Relaxed structures from a DFT study of one Ne atom in borophosphosilicate glass with three B and two P to 14 Si (modelled as Si28B6P4O75)

They can include metastable forms, forms that only their symmetry keeps from distorting, and reference structures, such as a clean host or a free molecule. Many lattices were held, and may come from another functional. Learned potentials proposed many of the starting structures, and made any amorphous part.

A cell of the film with one added Ne (6 B, 1 Ne, 75 O, 4 P and 28 Si atoms), relaxed in r2SCAN+rVV10:
114
Lattice="11.787 -0.1262 0.1582 -0.1263 11.8653 0.0899 0.1592 0.0905 11.5547" pbc="T T T"
Si 3.949 11.706 0.228
Si 10.939 9.624 0.255
Si 5.169 2.711 0.543
O 9.71 10.63 0.496
O 4.931 1.136 0.577
O 8.362 0.909 0.804
O 1.614 3.446 0.915
O 8.482 3.259 1.188
Si 5.658 7.29 1.322
Ne 2.078 7.344 1.443
O 3.838 10.717 1.494
B 8.63 1.954 1.632
O 4.664 8.507 1.599
O 11.255 8.814 1.602
O 4.991 5.886 1.842
O 0.043 0.184 1.866
O 5.412 3.431 2.005
O 7.087 7.586 1.983
B 4.185 9.625 2.218
P 2.244 3.172 2.332
O 2.976 1.927 2.461
O 3.168 4.464 2.559
P 4.757 4.647 2.76
B 8.137 7.347 2.805
O 8.965 1.766 2.923
B 11.482 8.805 2.923
O 8.571 6.079 3.01
O 1.069 3.375 3.312
O 0.051 7.761 3.342
O 8.773 8.405 3.43
P 11.67 11.482 3.501
O 4.011 9.642 3.585
O 8.336 11.032 3.551
O 10.466 4.371 3.668
O 11.405 9.941 3.731
Si 9.089 0.564 3.989
O 5.166 4.79 4.14
O 1.194 11.856 4.139
O 6.487 9.223 4.214
O 10.682 0.294 4.295
Si 0.073 4.223 4.282
Si 9.334 5.388 4.255
Si 8.05 9.601 4.253
O 0.768 5.636 4.696
Si 5.035 9.529 4.83
Si 11.716 6.912 4.939
O 8.252 4.637 5.168
O 10.164 6.473 5.154
O 8.359 1.049 5.314
Si 1.764 0.046 5.623
O 3.25 0.661 5.722
O 11.508 3.204 5.736
O 5.141 10.896 5.658
O 8.55 9.737 5.789
O 0.429 8.024 5.929
O 4.623 8.375 5.873
O 5.824 1.477 6.133
Si 4.708 0.328 6.341
O 1.543 10.421 6.319
O 0.733 1.025 6.358
Si 7.398 1.443 6.545
Si 7.783 4.437 6.701
Si 0.428 2.544 6.793
O 6.283 4.999 6.912
Si 1.183 8.99 6.979
B 8.525 9.093 7
O 7.836 2.881 7.087
O 1.822 3.298 7.105
O 8.529 7.736 7.059
O 2.534 8.25 7.43
Si 4.138 8.192 7.406
O 7.609 0.326 7.687
O 8.794 5.227 7.675
O 4.559 0.045 7.927
O 4.623 6.772 7.938
O 4.033 4.221 8.1
Si 5.232 5.297 8.084
O 8.505 9.795 8.166
O 10.224 -0.011 8.296
O 11.302 2.362 8.286
Si 8.957 6.711 8.252
O 0.214 9.154 8.264
Si 2.452 4.062 8.355
O 4.734 9.335 8.399
O 1.731 5.518 8.573
Si 8.569 11.348 8.611
O 10.484 6.906 8.711
Si 4.181 10.703 9.066
O 0.883 0.565 9.226
Si 11.167 1 9.162
O 2.578 10.556 9.304
O 5.982 5.24 9.522
O 7.98 6.969 9.522
Si 11.462 7.922 9.487
O 2.187 3.24 9.753
B 1.654 6.123 9.805
O 0.917 7.241 9.994
O 8.925 3.483 10.173
O 8.217 11.502 10.183
Si 1.624 11.463 10.265
Si 6.909 6.196 10.425
O 4.837 11.055 10.511
O 10.488 1.109 10.625
O 10.647 8.653 10.666
O 2.329 5.567 10.883
Si 2.611 3.984 11.128
O 0.666 10.516 11.123
O 2.763 0.395 11.173
O 6.696 2.976 11.243
Si 9.338 0.152 11.265
P 8.068 3.73 11.318
O 6.021 7.229 11.283
O 4.162 3.662 11.405
O 7.662 5.234 11.538

A cell of the film with one added Ne (6 B, 1 Ne, 75 O, 4 P and 28 Si atoms), relaxed in r2SCAN+rVV10:
114
Lattice="11.787 -0.1262 0.1582 -0.1263 11.8653 0.0899 0.1592 0.0905 11.5547" pbc="T T T"
Si 3.951 11.703 0.221
Si 10.94 9.629 0.251
Si 5.161 2.707 0.547
O 9.71 10.632 0.501
O 4.93 1.131 0.578
O 8.359 0.911 0.797
O 1.603 3.448 0.918
O 8.473 3.258 1.195
Si 5.636 7.277 1.334
O 3.841 10.699 1.472
B 8.631 1.952 1.631
O 4.616 8.471 1.631
O 11.272 8.81 1.589
O 4.99 5.861 1.843
O 0.042 0.176 1.867
O 5.404 3.41 2.017
O 7.064 7.589 1.99
B 4.186 9.625 2.223
P 2.231 3.161 2.333
O 2.955 1.91 2.454
O 3.162 4.445 2.569
P 4.751 4.628 2.769
B 8.128 7.347 2.794
O 8.979 1.755 2.917
B 11.505 8.792 2.908
O 8.559 6.078 2.998
O 1.055 3.365 3.313
O 0.084 7.746 3.319
O 8.778 8.404 3.405
O 8.324 11.027 3.548
P 11.674 11.468 3.5
O 4.046 9.698 3.59
O 10.453 4.369 3.67
O 11.424 9.924 3.724
Ne 2.989 7.068 3.808
Si 9.091 0.554 3.985
O 5.16 4.777 4.148
O 1.196 11.85 4.139
Si 9.327 5.399 4.247
O 6.506 9.197 4.239
O 10.68 0.269 4.297
Si 0.059 4.212 4.284
Si 8.065 9.591 4.25
O 0.753 5.621 4.705
Si 5.057 9.541 4.84
Si 11.722 6.91 4.923
O 10.162 6.495 5.129
O 8.247 4.661 5.172
O 8.361 1.046 5.308
Si 1.775 0.043 5.619
O 3.267 0.647 5.705
O 11.497 3.189 5.734
O 5.186 10.903 5.674
O 8.589 9.724 5.778
O 0.439 8.026 5.909
O 4.614 8.39 5.871
O 5.83 1.49 6.137
Si 4.722 0.332 6.34
O 1.55 10.42 6.32
O 0.756 1.03 6.36
Si 7.406 1.447 6.541
Si 7.784 4.444 6.704
Si 0.43 2.546 6.794
O 6.281 4.993 6.919
Si 1.184 8.986 6.97
B 8.541 9.09 6.995
O 7.852 2.885 7.076
O 1.814 3.318 7.107
O 8.535 7.734 7.066
O 2.531 8.245 7.431
Si 4.136 8.195 7.404
O 7.615 0.333 7.685
O 8.791 5.229 7.685
O 4.557 0.052 7.925
O 4.628 6.777 7.932
O 4.028 4.228 8.105
Si 5.23 5.299 8.088
O 0.207 9.147 8.249
O 8.508 9.799 8.156
O 10.229 -0.012 8.294
O 11.303 2.362 8.286
Si 8.954 6.712 8.264
Si 2.446 4.076 8.361
O 4.733 9.338 8.396
O 1.735 5.534 8.586
Si 8.573 11.35 8.606
O 10.482 6.901 8.723
Si 4.181 10.708 9.061
O 0.888 0.572 9.221
Si 11.17 1.001 9.161
O 2.578 10.559 9.3
O 5.977 5.246 9.527
O 7.976 6.974 9.533
Si 11.461 7.926 9.486
O 2.18 3.255 9.758
B 1.654 6.137 9.82
O 0.917 7.255 10.004
O 8.918 3.484 10.181
O 8.222 11.498 10.18
Si 1.626 11.468 10.26
Si 6.902 6.2 10.434
O 4.843 11.059 10.503
O 10.491 1.106 10.625
O 10.643 8.667 10.657
O 2.323 5.58 10.902
Si 2.603 3.993 11.136
O 0.663 10.525 11.116
O 2.766 0.398 11.168
O 6.688 2.982 11.248
Si 9.338 0.151 11.264
P 8.061 3.733 11.325
O 6.007 7.229 11.293
O 4.153 3.662 11.415
O 7.657 5.237 11.545

A cell of the film with one added Ne (6 B, 1 Ne, 75 O, 4 P and 28 Si atoms), relaxed in r2SCAN+rVV10:
114
Lattice="11.787 -0.1262 0.1582 -0.1263 11.8653 0.0899 0.1592 0.0905 11.5547" pbc="T T T"
Si 10.928 9.613 0.243
Si 3.954 11.696 0.22
Si 5.176 2.706 0.538
O 9.695 10.612 0.5
O 4.936 1.131 0.556
O 8.333 0.893 0.779
O 1.648 3.532 0.987
O 8.479 3.243 1.171
Si 5.633 7.28 1.266
O 3.859 10.714 1.492
B 8.621 1.935 1.608
O 4.927 5.846 1.647
O 4.617 8.476 1.565
O 11.263 8.799 1.583
O 0.056 0.169 1.855
O 5.438 3.419 2.004
O 7.029 7.522 2.008
B 4.179 9.604 2.2
O 3.003 1.923 2.441
P 2.291 3.186 2.383
O 3.235 4.447 2.685
P 4.826 4.694 2.698
B 8.116 7.301 2.786
O 8.973 1.736 2.894
B 11.513 8.789 2.9
O 8.591 6.042 2.967
O 0.107 7.748 3.313
O 1.123 3.354 3.379
O 8.756 8.367 3.392
O 8.347 10.997 3.518
P 11.681 11.466 3.49
O 4.014 9.612 3.567
O 10.495 4.348 3.664
O 11.43 9.922 3.714
Si 9.091 0.532 3.959
O 5.38 5.005 3.998
O 1.197 11.854 4.138
Si 9.351 5.371 4.225
O 6.489 9.205 4.202
Si 8.054 9.569 4.225
O 10.682 0.268 4.28
Si 0.093 4.216 4.303
O 0.784 5.633 4.705
Si 5.037 9.508 4.814
Si 11.732 6.911 4.913
O 10.177 6.476 5.104
O 8.268 4.636 5.152
O 8.347 1.012 5.278
Ne 3.704 3.336 5.294
Si 1.761 0.044 5.624
O 5.146 10.878 5.639
O 3.255 0.636 5.726
O 11.508 3.217 5.763
O 8.569 9.703 5.756
O 0.417 8.031 5.908
O 4.618 8.362 5.861
O 5.829 1.454 6.129
Si 4.715 0.301 6.335
O 1.528 10.421 6.321
O 0.743 1.037 6.357
Si 7.409 1.417 6.522
Si 7.793 4.418 6.68
Si 0.415 2.544 6.819
O 6.281 4.95 6.908
O 7.86 2.857 7.047
O 8.582 7.709 7.036
Si 1.173 8.984 6.967
B 8.549 9.065 6.97
O 1.792 3.303 7.178
O 2.524 8.238 7.411
Si 4.128 8.171 7.391
O 7.63 0.309 7.669
O 8.806 5.202 7.657
O 4.573 0.015 7.92
O 4.615 6.744 7.903
O 4.03 4.203 8.134
Si 5.235 5.276 8.08
O 8.505 9.769 8.135
Si 8.995 6.683 8.233
O 11.263 2.339 8.29
O 0.206 9.145 8.253
Si 2.446 4.074 8.408
O 4.72 9.304 8.399
O 10.111 11.809 8.389
O 1.757 5.546 8.611
Si 8.575 11.315 8.595
O 10.52 6.869 8.706
Si 4.178 10.68 9.061
O 0.887 0.573 9.228
Si 11.159 0.976 9.165
O 2.572 10.55 9.295
O 5.995 5.254 9.512
O 8.021 6.954 9.499
Si 11.468 7.915 9.484
O 2.167 3.28 9.818
B 1.68 6.16 9.838
O 0.933 7.273 10.016
O 8.925 3.487 10.159
O 8.212 11.462 10.167
Si 1.622 11.457 10.259
Si 6.937 6.206 10.404
O 4.835 11.035 10.505
O 10.472 1.081 10.623
O 10.631 8.647 10.651
O 2.358 5.619 10.923
O 0.648 10.513 11.103
O 2.763 0.378 11.174
O 6.693 2.98 11.224
Si 2.622 4.034 11.177
O 6.075 7.284 11.234
Si 9.318 0.124 11.256
P 8.067 3.73 11.304
O 4.169 3.673 11.423
O 7.666 5.236 11.527

A cell of the film with one added Ne (6 B, 1 Ne, 75 O, 4 P and 28 Si atoms), relaxed in r2SCAN+rVV10:
114
Lattice="11.787 -0.1262 0.1582 -0.1263 11.8653 0.0899 0.1592 0.0905 11.5547" pbc="T T T"
Si 3.939 11.719 0.233
Si 10.92 9.64 0.262
Si 5.152 2.733 0.543
O 9.692 10.646 0.509
O 4.912 1.159 0.56
O 8.343 0.927 0.808
O 1.599 3.461 0.936
O 8.461 3.275 1.204
Si 5.623 7.298 1.335
O 3.848 10.737 1.506
B 8.617 1.968 1.641
O 4.604 8.499 1.608
O 11.241 8.823 1.603
O 4.966 5.886 1.843
O 0.036 0.193 1.875
O 5.397 3.435 2.014
O 7.044 7.601 2.009
B 4.168 9.637 2.229
P 2.23 3.177 2.351
O 2.96 1.929 2.47
O 3.156 4.464 2.588
P 4.745 4.652 2.771
B 8.111 7.359 2.811
O 8.968 1.773 2.927
B 11.49 8.813 2.92
O 8.553 6.091 3.005
Ne 5.894 0.684 3.209
O 1.055 3.376 3.333
O 0.082 7.77 3.331
O 8.755 8.413 3.43
P 11.665 11.489 3.509
O 4.007 9.665 3.596
O 8.338 11.038 3.552
O 10.454 4.386 3.677
O 11.408 9.946 3.734
Si 9.085 0.571 3.993
O 5.168 4.801 4.146
O 1.188 11.866 4.149
O 6.479 9.246 4.229
O 10.677 0.298 4.306
Si 0.059 4.234 4.295
Si 9.324 5.412 4.254
Si 8.044 9.612 4.26
O 0.759 5.645 4.705
Si 5.026 9.544 4.845
Si 11.719 6.93 4.931
O 10.161 6.507 5.136
O 8.243 4.673 5.178
O 8.345 1.054 5.313
Si 1.758 0.063 5.632
O 3.245 0.677 5.729
O 5.127 10.9 5.692
O 11.491 3.221 5.752
O 8.551 9.745 5.793
O 0.425 8.045 5.922
O 4.61 8.38 5.877
O 5.815 1.487 6.147
O 1.536 10.44 6.332
Si 4.697 0.34 6.359
O 0.73 1.047 6.365
Si 7.392 1.455 6.548
Si 7.773 4.456 6.707
Si 0.416 2.563 6.808
O 6.269 5.007 6.924
Si 1.172 9.005 6.982
B 8.518 9.105 7.006
O 7.834 2.896 7.078
O 1.804 3.325 7.125
O 8.521 7.748 7.068
Si 4.125 8.203 7.411
O 2.521 8.263 7.437
O 7.605 0.345 7.694
O 8.779 5.241 7.69
O 4.54 0.063 7.946
O 4.611 6.785 7.946
O 4.02 4.236 8.121
Si 5.221 5.31 8.097
O 8.492 9.809 8.171
O 10.217 -0.004 8.307
O 11.288 2.373 8.298
Si 8.944 6.725 8.266
O 0.197 9.167 8.262
Si 2.437 4.086 8.376
O 4.722 9.348 8.402
O 1.725 5.545 8.597
Si 8.559 11.36 8.618
O 10.473 6.918 8.722
Si 4.167 10.712 9.077
O 0.875 0.579 9.234
Si 11.157 1.01 9.173
O 2.563 10.562 9.315
O 5.973 5.259 9.533
O 7.97 6.989 9.537
Si 11.447 7.942 9.493
O 2.168 3.268 9.775
B 1.638 6.15 9.829
O 0.902 7.27 10.008
O 8.918 3.504 10.192
O 8.205 11.514 10.19
Si 1.611 11.472 10.273
Si 6.897 6.216 10.439
O 4.826 11.059 10.521
O 10.476 1.119 10.635
O 10.626 8.677 10.666
O 2.3 5.595 10.917
O 0.647 10.531 11.13
O 2.749 0.4 11.184
O 6.681 3.003 11.247
Si 2.59 4.011 11.151
Si 9.322 0.166 11.274
P 8.055 3.752 11.332
O 6.005 7.248 11.296
O 4.144 3.695 11.419
O 7.651 5.256 11.552
